Relaxed crystal structures

Sr2V3O9 (Cc), relaxed in r2SCAN:
{"group": "Cc", "cell": {"a": 7.549, "b": 16.233, "c": 6.959, "beta": 119.72}, "sites": [["Sr", "4a", 0, 0.0483, 0], ["Sr", "4a", 0.0034, 0.3747, 0.5009], ["V", "4a", 0.0015, 0.4208, 0.0009], ["V", "4a", 0.0023, 0.1601, 0.5029], ["V", "4a", 0.2189, 0.2447, 0.2185], ["O", "4a", 0.0023, 0.2124, 0.0097], ["O", "4a", 0.1163, 0.0987, 0.7287], ["O", "4a", 0.1433, 0.3599, 0.2377], ["O", "4a", 0.1644, 0.4819, 0.9717], ["O", "4a", 0.1695, 0.2237, 0.4715], ["O", "4a", 0.3343, 0.2747, 0.0289], ["O", "4a", 0.3385, 0.0193, 0.5324], ["O", "4a", 0.3616, 0.139, 0.2619], ["O", "4a", 0.3886, 0.4026, 0.7798]]}

Sr2MnTeO6 (P21/c), relaxed in r2SCAN:
{"group": "P2_1/c", "cell": {"a": 5.697, "b": 5.678, "c": 9.82, "beta": 125.36}, "sites": [["Sr", "4e", 0.2535, 0.02, 0.7499], ["Mn", "2a", 0, 0, 0], ["Te", "2d", 0.5, 0, 0.5], ["O", "4e", 0.2047, 0.0082, 0.2614], ["O", "4e", 0.267, 0.7134, 0.0295], ["O", "4e", 0.3191, 0.2353, 0.0301]]}

Sr2MnTeO6 (P21/c), relaxed in HSE06:
{"group": "P2_1/c", "cell": {"a": 5.691, "b": 5.691, "c": 9.83, "beta": 125.27}, "sites": [["Sr", "4e", 0.2546, 0.0245, 0.75], ["Mn", "2a", 0, 0, 0], ["Te", "2d", 0.5, 0, 0.5], ["O", "4e", 0.2038, 0.0115, 0.2646], ["O", "4e", 0.2677, 0.7071, 0.0312], ["O", "4e", 0.3284, 0.2347, 0.0327]]}

Sr6BiFe(BO3)6 (R-3), relaxed in r2SCAN:
{"group": "R-3", "cell": {"a": 12.266, "c": 9.24}, "sites": [["Sr", "18f", 0.0433, 0.4709, 0.3058], ["Bi", "3a", 0, 0, 0], ["Fe", "3b", 0, 0, 0.5], ["B", "18f", 0.0574, 0.1953, 0.2434], ["O", "18f", 0.0037, 0.2612, 0.192], ["O", "18f", 0.0351, 0.8676, 0.1556], ["O", "18f", 0.044, 0.1587, 0.3874]]}
